Relaxed structures: P63/mmc MoS2(0001) on R-3c Ga2O3(0001)

7 cells of MoS2(0001) on 3 of Ga2O3(0001), with [1-540] along [10-10]; the film is strained by +2.8% and +2.8% in the plane and −1.0% along its normal. The learned potential PET-MAD placed the film on the substrate, for up to three pairs of terminations. DFT then relaxed up to 6 Å on each side of the interface, with the rest of the substrate held and the rest of the film rigid, and the same atoms of each slab alone.

The strained slab of P63/mmc MoS2(0001) alone (28 Mo and 56 S atoms), relaxed in r2SCAN+rVV10:
84
Lattice="0 8.6351 0 -7.4782 -4.3175 0 0 0 34.56" pbc="T T F"
S -4.55 -2.596 6.562
S -6.686 -0.129 6.562
S -3.481 0.488 6.562
S -0.276 1.105 6.562
S -5.618 2.955 6.562
S -2.413 3.572 6.562
S -1.345 6.656 6.562
Mo -4.905 -0.745 8.089
Mo -1.7 -0.129 8.089
Mo -7.042 1.722 8.089
Mo -3.837 2.339 8.089
Mo -0.632 2.955 8.089
Mo -5.974 4.806 8.089
Mo -2.769 5.423 8.089
S -4.55 -2.596 9.616
S -6.686 -0.129 9.616
S -3.481 0.488 9.616
S -0.276 1.105 9.616
S -5.618 2.955 9.616
S -2.413 3.572 9.616
S -1.345 6.656 9.616
S -4.905 -0.749 12.675
S -1.7 -0.133 12.675
S -7.041 1.718 12.675
S -3.836 2.335 12.675
S -0.631 2.951 12.675
S -5.973 4.802 12.675
S -2.768 5.419 12.675
Mo -4.549 -2.6 14.207
Mo -6.686 -0.132 14.207
Mo -3.481 0.484 14.207
Mo -0.276 1.101 14.207
Mo -5.618 2.951 14.207
Mo -2.413 3.568 14.207
Mo -1.344 6.652 14.207
S -4.904 -0.75 15.74
S -1.699 -0.133 15.74
S -7.041 1.717 15.74
S -3.836 2.334 15.74
S -0.631 2.951 15.74
S -5.973 4.801 15.74
S -2.768 5.418 15.74
S -4.549 -2.599 18.818
S -6.685 -0.132 18.818
S -3.48 0.485 18.818
S -0.276 1.101 18.818
S -5.617 2.952 18.818
S -2.412 3.569 18.818
S -1.344 6.652 18.818
Mo -4.904 -0.749 20.35
Mo -1.699 -0.132 20.35
Mo -7.041 1.718 20.35
Mo -3.836 2.335 20.35
Mo -0.631 2.952 20.35
Mo -5.973 4.802 20.35
Mo -2.768 5.419 20.35
S -4.548 -2.599 21.883
S -6.684 -0.132 21.883
S -3.48 0.485 21.883
S -0.275 1.101 21.883
S -5.616 2.952 21.883
S -2.411 3.568 21.883
S -1.343 6.652 21.883
S -4.904 -0.744 24.918
S -1.699 -0.128 24.918
S -7.04 1.723 24.918
S -3.835 2.34 24.918
S -0.63 2.956 24.918
S -5.972 4.807 24.918
S -2.767 5.423 24.918
Mo -4.548 -2.596 26.451
Mo -6.685 -0.129 26.451
Mo -3.48 0.488 26.451
Mo -0.275 1.105 26.451
Mo -5.617 2.955 26.451
Mo -2.412 3.572 26.451
Mo -1.343 6.656 26.451
S -4.904 -0.745 27.983
S -1.699 -0.128 27.983
S -7.041 1.722 27.983
S -3.836 2.339 27.983
S -0.631 2.955 27.983
S -5.972 4.806 27.983
S -2.768 5.423 27.983
